Relaxed surfaces of BaFeO3 (P63/mmc)

Miller indices refer to the conventional cell with roughly a = 5.6 Å, c = 13.7 Å. A slab's termination, or an adsorbate's site, needn't be the most stable one. Unless it was free, the lattice is the bulk crystal's, which may come from another functional.

A (0001) slab (12 Ba, 12 Fe and 36 O atoms, net moment 40 μB), relaxed in r2SCAN:
60
Lattice="5.6256 0 0 0 9.7439 0 0 0 29.4609" pbc="T T F"
Fe 0 0.017 8.318
O 1.46 8.939 8.895
O 4.166 8.939 8.895
O 0 1.683 8.96
O 1.292 3.99 9.128
O 4.334 3.99 9.128
Ba 0 6.403 9.145
O 2.813 6.667 9.066
Ba 2.813 1.739 9.3
Fe 0 3.309 10.016
Fe 2.813 8.087 9.985
O 1.232 2.51 11.344
O 4.394 2.51 11.344
O 0 4.67 11.316
Ba 2.813 4.898 11.255
O 1.58 7.43 11.28
O 4.045 7.43 11.28
O 2.813 9.57 11.277
Ba 0 9.739 11.452
Fe 0 3.222 12.597
Fe 2.813 8.138 12.559
Ba 2.813 1.628 13.504
Ba 0 6.494 13.508
O 0 1.696 13.612
O 1.362 4.045 13.583
O 4.264 4.045 13.583
O 2.813 6.545 13.569
O 1.459 8.896 13.582
O 4.167 8.896 13.582
Fe 2.813 4.889 14.655
Fe 0 9.727 14.806
O 2.813 3.176 15.849
O 1.451 0.827 15.878
O 4.174 0.827 15.878
O 1.354 5.72 15.879
O 4.272 5.72 15.879
O 0 8.071 15.892
Ba 0 3.244 15.957
Ba 2.813 8.121 15.953
Fe 2.813 1.65 16.864
Fe 0 6.478 16.902
Ba 2.813 4.877 18.009
O 2.813 0.202 18.144
O 1.581 2.362 18.117
O 4.045 2.362 18.117
O 0 5.046 18.184
O 1.233 7.186 18.181
O 4.393 7.186 18.181
Ba 0 9.718 18.206
Fe 2.813 1.563 19.445
Fe 0 6.529 19.476
Ba 0 3.132 20.161
O 1.521 0.882 20.333
O 4.105 0.882 20.333
Ba 2.813 8.213 20.316
O 0 7.948 20.395
O 2.813 3.188 20.501
O 1.353 5.677 20.566
O 4.273 5.677 20.566
Fe 2.813 4.855 21.143

A (0001) slab with H added as an adsorbate (12 Ba, 12 Fe, 1 H and 36 O atoms, net moment 39 μB), relaxed in r2SCAN with the first 49 atoms held:
61
Lattice="5.6256 0 0 0 9.7439 0 0 0 29.4609" pbc="T T F"
Fe 0 0.017 7.068
O 1.46 8.939 7.645
O 4.166 8.939 7.645
O 0 1.683 7.71
O 2.813 6.667 7.816
O 1.292 3.99 7.878
O 4.334 3.99 7.878
Ba 0 6.403 7.895
Ba 2.813 1.739 8.05
Fe 2.813 8.087 8.735
Fe 0 3.309 8.766
Ba 2.813 4.898 10.005
O 1.58 7.43 10.03
O 4.045 7.43 10.03
O 2.813 9.57 10.027
O 1.232 2.51 10.094
O 4.394 2.51 10.094
O 0 4.67 10.066
Ba 0 9.739 10.202
Fe 0 3.222 11.347
Fe 2.813 8.138 11.309
Ba 2.813 1.628 12.254
O 1.362 4.045 12.333
O 4.264 4.045 12.333
Ba 0 6.494 12.258
O 2.813 6.545 12.319
O 1.459 8.896 12.332
O 4.167 8.896 12.332
O 0 1.696 12.362
Fe 2.813 4.889 13.405
Fe 0 9.727 13.556
O 1.451 0.827 14.628
O 4.174 0.827 14.628
O 2.813 3.176 14.599
O 1.354 5.72 14.629
O 4.272 5.72 14.629
O 0 8.071 14.642
Ba 0 3.244 14.707
Ba 2.813 8.121 14.703
Fe 2.813 1.65 15.614
Fe 0 6.478 15.652
Ba 2.813 4.877 16.759
O 2.813 0.202 16.894
O 1.581 2.362 16.867
O 4.045 2.362 16.867
O 0 5.046 16.934
O 1.233 7.186 16.931
O 4.393 7.186 16.931
Ba 0 9.718 16.956
Fe 2.749 1.621 18.154
Fe 5.621 6.533 18.23
Ba 0.02 3.202 18.864
Ba 2.784 8.177 18.977
O 1.538 0.908 19.102
O 0 7.952 19.146
O 4.153 0.864 19.22
O 2.847 3.191 19.293
O 1.349 5.675 19.316
O 4.267 5.688 19.31
Fe 2.815 4.865 19.914
H 3.899 1.099 20.118
